Relaxed point defects in Mg2C (Fm-3m)

Each is one defect in a periodic cell, named by the atoms that it adds and removes. Nearby atoms may have rearranged, and its site needn't be the most stable one. Unless it was free, the lattice is the bulk crystal's, which may come from another functional.

One interstitial Pt atom (C20Mg40Pt, charge +4), loosely relaxed in r2SCAN:
61
Lattice="-2.7109 5.4218 8.1328 8.1328 5.4218 2.7109 -8.1328 5.4218 -2.7109" pbc="T T T"
Mg -6.769 6.753 -1.393
Mg -4.077 6.779 -1.353
Mg -4.031 4.091 -1.306
C -0.019 0.028 0.016
C -2.711 2.712 -0.001
C -5.403 5.393 -0.019
C -0.018 5.396 0.017
C -2.711 8.131 -0.001
Mg -1.392 4.097 1.301
Mg 1.365 4.088 1.31
Mg -6.678 6.681 1.258
Mg -4.016 6.75 1.32
Mg -4.015 9.515 1.318
Mg -4.064 4.061 1.365
Mg 4.057 4.057 1.358
Mg 4.103 6.748 1.406
Mg -1.346 6.787 1.352
Mg 1.344 6.754 1.401
Mg -1.345 9.485 1.35
Mg 1.348 9.51 1.389
C -2.729 5.449 2.691
C 2.729 5.447 2.692
Pt -8.134 8.132 2.708
C -5.503 8.129 2.724
C 0.034 8.134 2.737
C -2.728 10.816 2.691
C 0.014 2.71 2.792
Mg -1.458 4.154 3.964
Mg 1.452 4.154 3.96
Mg -1.353 6.8 4.029
Mg 6.742 6.753 4.015
Mg -1.357 9.455 4.026
Mg -1.455 12.101 3.971
Mg -4.025 6.756 4.075
Mg 1.392 6.801 4.069
Mg 4.071 6.784 4.074
Mg -4.026 9.511 4.074
Mg 1.393 9.457 4.062
Mg -4.107 12.177 4.056
Mg -9.587 9.583 4.16
Mg -6.679 9.582 4.161
C -0.003 5.31 5.42
C -2.683 8.131 5.388
C -5.405 10.87 5.438
C 0.002 10.954 5.421
C -2.63 13.558 5.406
C 2.683 8.132 5.454
Mg -4.071 6.782 6.768
Mg -1.394 6.809 6.78
Mg 1.356 6.808 6.817
Mg -4.07 9.481 6.765
Mg -1.394 9.464 6.773
Mg 1.354 9.462 6.812
Mg 4.023 9.512 6.767
Mg -4.116 12.17 6.811
Mg -1.451 12.112 6.882
Mg 1.458 12.109 6.874
C -0.034 8.132 8.105
C -0.015 13.553 8.051
C 2.728 10.816 8.151
Mg 4.013 9.513 9.523

One interstitial Pt atom (C20Mg40Pt, charge +2, atomic moments summing to 1.3 μB), loosely relaxed in r2SCAN:
61
Lattice="-2.7109 5.4218 8.1328 8.1328 5.4218 2.7109 -8.1328 5.4218 -2.7109" pbc="T T T"
Mg -6.779 6.766 -1.403
Mg -4.081 6.78 -1.352
Mg -4.055 4.075 -1.309
C -2.711 2.71 -0.001
C -5.405 5.409 -0.007
C -0.017 5.41 0.004
C -2.711 8.133 -0.001
Mg -1.367 4.077 1.307
Mg 1.354 4.075 1.304
Mg -6.692 6.703 1.267
Mg -4.017 6.769 1.345
Mg -1.341 6.782 1.349
Mg -4.018 9.496 1.345
Mg -4.06 4.063 1.369
Mg 4.052 4.063 1.36
Mg 1.357 6.766 1.404
Mg 4.077 6.767 1.401
Mg -1.341 9.485 1.35
Mg 1.357 9.498 1.401
C 0.01 2.711 2.673
C -2.717 5.434 2.696
C 2.728 5.432 2.705
C 8.116 5.433 2.716
Pt -8.134 8.132 2.709
C -5.384 8.13 2.719
C 0.02 8.132 2.729
C -2.716 10.831 2.696
Mg -1.444 4.138 3.979
Mg 1.439 4.137 3.974
Mg -1.341 6.8 4.04
Mg 6.766 6.768 4.018
Mg -1.34 9.464 4.039
Mg -1.443 12.126 3.98
Mg -4.017 6.771 4.065
Mg 1.381 6.798 4.077
Mg 4.073 6.78 4.081
Mg -4.016 9.494 4.066
Mg 1.381 9.465 4.076
Mg -6.689 9.559 4.15
Mg -4.117 12.192 4.065
Mg -9.574 9.563 4.152
C -0.002 5.41 5.421
C -2.688 8.133 5.405
C 2.688 8.132 5.437
C -5.417 10.855 5.435
C 0.001 10.855 5.42
C -2.749 13.555 5.411
Mg -4.073 6.779 6.761
Mg -1.381 6.8 6.766
Mg 1.341 6.8 6.802
Mg -4.073 9.484 6.761
Mg -1.38 9.468 6.764
Mg 1.341 9.463 6.801
Mg 4.017 9.495 6.777
Mg -4.116 12.19 6.786
Mg -1.441 12.128 6.867
Mg 1.444 12.126 6.862
C -0.02 8.132 8.113
C 2.717 10.831 8.146
C -0.011 13.554 8.168
Mg 4.017 9.495 9.496

One interstitial Pt atom (C20Mg40Pt), loosely relaxed in r2SCAN:
61
Lattice="-2.7109 5.4218 8.1328 8.1328 5.4218 2.7109 -8.1328 5.4218 -2.7109" pbc="T T T"
Mg -6.795 6.778 -1.41
Mg -4.079 4.055 -1.294
Mg -4.089 6.774 -1.341
C -2.71 2.71 -0.001
C -5.406 5.432 0.009
C -2.711 8.132 -0.001
Mg -1.342 4.058 1.29
Mg 1.337 4.064 1.296
Mg -6.685 6.747 1.28
Mg -1.331 6.777 1.339
Mg -1.331 9.49 1.34
Mg -4.051 4.066 1.378
Mg 4.042 4.066 1.369
Mg -4.003 6.785 1.368
Mg 1.376 6.778 1.414
Mg 4.054 6.784 1.415
Mg -4.004 9.477 1.367
Mg 1.375 9.487 1.409
C 0.008 2.711 2.534
C -2.702 5.41 2.693
C 2.728 5.41 2.72
Pt -8.137 8.135 2.701
C -5.246 8.131 2.718
C -0.002 8.129 2.736
C -2.701 10.853 2.694
Mg -1.438 4.089 3.969
Mg 1.449 4.093 3.987
Mg -4.01 6.779 4.046
Mg -1.339 6.781 4.045
Mg 6.79 6.788 4.004
Mg -4.013 9.487 4.046
Mg -1.341 9.47 4.043
Mg -1.432 12.163 3.977
Mg 1.377 6.787 4.084
Mg 4.081 6.775 4.089
Mg -9.579 9.518 4.138
Mg 1.376 9.476 4.08
Mg -4.123 12.201 4.083
Mg -6.706 9.518 4.155
C -0.002 5.419 5.423
C -2.686 8.133 5.422
C 2.685 8.132 5.419
C -5.432 10.832 5.436
C 0 10.845 5.42
C -2.888 13.555 5.412
Mg -4.081 6.776 6.753
Mg -1.377 6.79 6.761
Mg 1.34 6.791 6.8
Mg -4.082 9.488 6.75
Mg -1.378 9.479 6.76
Mg 1.337 9.481 6.797
Mg 4.007 9.487 6.797
Mg -4.127 12.207 6.764
Mg -1.443 12.176 6.857
Mg 1.431 12.176 6.866
C 0.002 8.134 8.107
C -2.726 10.855 8.121
C 2.701 10.855 8.147
C -0.008 13.554 8.309
Mg 4.004 9.478 9.475
C 5.406 10.833 10.833

One interstitial Pt atom (C20Mg40Pt, charge -2), relaxed in r2SCAN:
61
Lattice="-2.7109 5.4218 8.1328 8.1328 5.4218 2.7109 -8.1328 5.4218 -2.7109" pbc="T T T"
Mg -6.788 6.784 -1.4
Mg -4.076 4.05 -1.308
Mg -4.083 6.776 -1.35
C -2.71 2.71 -0.001
C -5.404 5.444 0.002
C -0.018 5.443 -0.005
C -2.71 8.132 -0.001
C -0.017 10.821 -0.003
Mg -1.346 4.054 1.302
Mg 1.344 4.058 1.309
Mg -6.708 6.725 1.304
Mg -1.336 6.78 1.348
Mg -1.337 9.488 1.35
Mg -4.06 4.063 1.373
Mg 4.048 4.063 1.362
Mg -4.016 6.789 1.365
Mg 1.368 6.785 1.403
Mg 4.058 6.789 1.401
Mg -4.018 9.472 1.364
Mg 1.367 9.481 1.398
C 0.004 2.712 2.497
C -2.708 5.399 2.691
C 2.731 5.401 2.714
Pt -8.137 8.136 2.696
C -5.207 8.131 2.714
C -0.016 8.131 2.706
C -2.709 10.863 2.691
Mg -1.416 4.111 3.991
Mg 1.42 4.125 4.014
Mg 6.786 6.793 4.019
Mg -1.405 12.13 4.005
Mg -4.019 6.785 4.054
Mg -1.333 6.798 4.061
Mg 1.362 6.809 4.088
Mg 4.073 6.777 4.082
Mg -1.337 9.448 4.061
Mg -9.555 9.539 4.114
Mg -6.734 9.545 4.127
Mg -4.025 9.481 4.054
Mg 1.359 9.46 4.086
Mg -4.11 12.208 4.076
C 0.004 5.667 5.423
C -2.715 8.13 5.437
C 2.715 8.134 5.405
C -0.005 10.596 5.421
C -5.425 10.821 5.439
C -2.926 13.556 5.416
Mg -4.072 6.779 6.76
Mg -1.358 6.806 6.756
Mg 1.337 6.811 6.784
Mg -4.074 9.486 6.756
Mg -1.364 9.458 6.756
Mg 1.331 9.465 6.781
Mg 4.015 9.482 6.79
Mg -1.412 12.146 6.83
Mg -4.111 12.213 6.767
Mg 1.407 12.156 6.839
C 0.016 8.133 8.137
C 2.706 10.867 8.149
C -0.004 13.552 8.348
Mg 4.017 9.474 9.479

One interstitial Pt atom (C20Mg40Pt, charge -1, atomic moments summing to 0.4 μB), relaxed in r2SCAN:
61
Lattice="-2.7109 5.4218 8.1328 8.1328 5.4218 2.7109 -8.1328 5.4218 -2.7109" pbc="T T T"
Mg -6.791 6.783 -1.404
Mg -4.075 4.052 -1.303
Mg -4.086 6.777 -1.347
C -2.711 2.71 -0.001
C -5.405 5.435 0.003
C -0.017 5.435 -0.006
C -2.711 8.132 -0.001
C -0.017 10.829 -0.004
Mg -1.347 4.055 1.3
Mg 1.342 4.059 1.305
Mg -6.696 6.735 1.288
Mg -1.334 6.78 1.345
Mg -1.334 9.488 1.347
Mg -4.058 4.063 1.376
Mg 4.045 4.064 1.364
Mg -4.013 6.787 1.364
Mg 1.371 6.783 1.405
Mg 4.059 6.788 1.405
Mg -4.014 9.474 1.363
Mg 1.369 9.481 1.402
C 0.005 2.711 2.52
C -2.707 5.407 2.692
C 2.73 5.408 2.714
Pt -8.136 8.137 2.701
C -5.23 8.131 2.715
C -0.009 8.131 2.72
C -2.707 10.856 2.692
Mg -1.429 4.104 3.98
Mg 1.436 4.112 3.998
Mg 6.785 6.791 4.014
Mg -1.42 12.147 3.988
Mg -4.017 6.784 4.052
Mg -1.335 6.792 4.054
Mg 1.367 6.799 4.086
Mg 4.075 6.777 4.085
Mg -9.569 9.531 4.131
Mg -6.715 9.532 4.145
Mg -4.02 9.482 4.052
Mg -1.337 9.461 4.054
Mg 1.366 9.469 4.085
Mg -4.114 12.206 4.078
C 0.001 5.563 5.422
C -2.701 8.131 5.43
C 2.701 8.133 5.412
C -0.002 10.7 5.421
C -5.426 10.829 5.439
C -2.903 13.555 5.415
Mg -4.075 6.778 6.756
Mg -1.366 6.798 6.757
Mg 1.338 6.8 6.79
Mg -4.076 9.486 6.754
Mg -1.369 9.468 6.758
Mg 1.333 9.471 6.788
Mg 4.013 9.482 6.792
Mg -4.117 12.211 6.768
Mg -1.43 12.157 6.844
Mg 1.422 12.162 6.853
C 0.009 8.133 8.123
C 2.706 10.858 8.148
C -0.005 13.554 8.324
Mg 4.013 9.476 9.479

One interstitial Pt atom (C20Mg40Pt, charge +1, atomic moments summing to 0.7 μB), loosely relaxed in r2SCAN:
61
Lattice="-2.7109 5.4218 8.1328 8.1328 5.4218 2.7109 -8.1328 5.4218 -2.7109" pbc="T T T"
Mg -6.788 6.77 -1.398
Mg -4.067 4.066 -1.31
Mg -4.086 6.774 -1.341
C -2.711 2.71 -0.001
C -5.406 5.413 0.002
C -0.016 5.414 -0.004
C -2.711 8.132 -0.001
Mg -1.355 4.067 1.308
Mg 1.344 4.071 1.311
Mg -6.677 6.726 1.281
Mg -1.337 6.776 1.339
Mg -1.337 9.49 1.339
Mg -4.052 4.067 1.375
Mg 4.047 4.068 1.37
Mg -4.004 6.779 1.362
Mg 1.366 6.771 1.399
Mg 4.066 6.776 1.4
Mg -4.003 9.486 1.36
Mg 1.366 9.493 1.397
C 0.01 2.71 2.622
C -2.704 5.42 2.697
C 2.727 5.429 2.713
C 8.117 5.43 2.707
Pt -8.133 8.132 2.709
C -5.28 8.132 2.713
C 0.011 8.132 2.729
C -2.703 10.845 2.697
Mg -1.453 4.113 3.99
Mg 1.457 4.113 3.991
Mg -1.338 6.793 4.04
Mg 6.778 6.777 4.019
Mg -1.338 9.471 4.038
Mg -1.452 12.151 3.99
Mg -4.007 6.776 4.05
Mg 1.38 6.793 4.078
Mg 4.081 6.775 4.086
Mg -9.588 9.539 4.138
Mg -6.68 9.535 4.14
Mg -4.007 9.489 4.051
Mg 1.381 9.469 4.078
Mg -4.126 12.197 4.08
C -0.002 5.397 5.421
C -2.681 8.132 5.416
C 2.681 8.132 5.426
C -5.429 10.841 5.433
C 0.001 10.868 5.42
C -2.853 13.554 5.418
Mg -4.081 6.774 6.756
Mg -1.381 6.796 6.764
Mg 1.337 6.793 6.803
Mg -4.081 9.489 6.755
Mg -1.38 9.472 6.763
Mg 1.338 9.47 6.802
Mg 4.007 9.489 6.791
Mg -4.13 12.2 6.77
Mg -1.458 12.152 6.85
Mg 1.452 12.151 6.851
C -0.012 8.132 8.113
C 2.704 10.844 8.144
C -0.01 13.555 8.219
Mg 4.004 9.484 9.48

One interstitial Pt atom (C20Mg40Pt, charge +3, atomic moments summing to 0.6 μB), relaxed in r2SCAN:
61
Lattice="-2.7109 5.4218 8.1328 8.1328 5.4218 2.7109 -8.1328 5.4218 -2.7109" pbc="T T T"
Mg -6.779 6.763 -1.402
Mg -4.048 4.079 -1.301
Mg -4.08 6.777 -1.348
C -2.711 2.711 -0.001
C -5.405 5.406 -0.011
C -0.016 5.409 0.008
C -2.711 8.132 -0.001
Mg -1.375 4.083 1.298
Mg 1.352 4.079 1.304
Mg -6.679 6.706 1.254
Mg -4.013 6.761 1.335
Mg -1.344 6.782 1.347
Mg -4.013 9.505 1.334
Mg -1.343 9.488 1.347
Mg -4.059 4.064 1.367
Mg 4.054 4.062 1.363
Mg 1.357 6.763 1.406
Mg 4.085 6.76 1.41
Mg 1.358 9.5 1.399
C 0.009 2.71 2.696
C -2.722 5.437 2.693
C 2.727 5.435 2.7
C 8.116 5.436 2.72
Pt -8.133 8.132 2.708
C -5.417 8.131 2.72
C 0.022 8.133 2.748
C -2.721 10.828 2.693
Mg -1.455 4.132 3.962
Mg 1.453 4.13 3.96
Mg -1.355 6.792 4.028
Mg 6.758 6.764 4.01
Mg -1.357 9.467 4.025
Mg -1.454 12.129 3.965
Mg -4.02 6.764 4.063
Mg 1.394 6.792 4.069
Mg 4.075 6.78 4.078
Mg -4.022 9.502 4.063
Mg 1.394 9.467 4.064
Mg -4.111 12.186 4.067
Mg -9.586 9.559 4.164
Mg -6.679 9.557 4.166
C -0.002 5.294 5.421
C -2.674 8.131 5.398
C 2.674 8.132 5.444
C -5.412 10.858 5.437
C 0.002 10.97 5.42
C -2.716 13.556 5.41
Mg -4.075 6.777 6.764
Mg -1.394 6.797 6.778
Mg 1.355 6.796 6.817
Mg -4.075 9.484 6.763
Mg -1.394 9.474 6.773
Mg 1.355 9.471 6.813
Mg 4.02 9.502 6.779
Mg -4.119 12.182 6.796
Mg -1.453 12.134 6.881
Mg 1.456 12.131 6.877
C -0.022 8.132 8.094
C 2.722 10.828 8.149
C -0.01 13.553 8.145
Mg 4.013 9.502 9.507
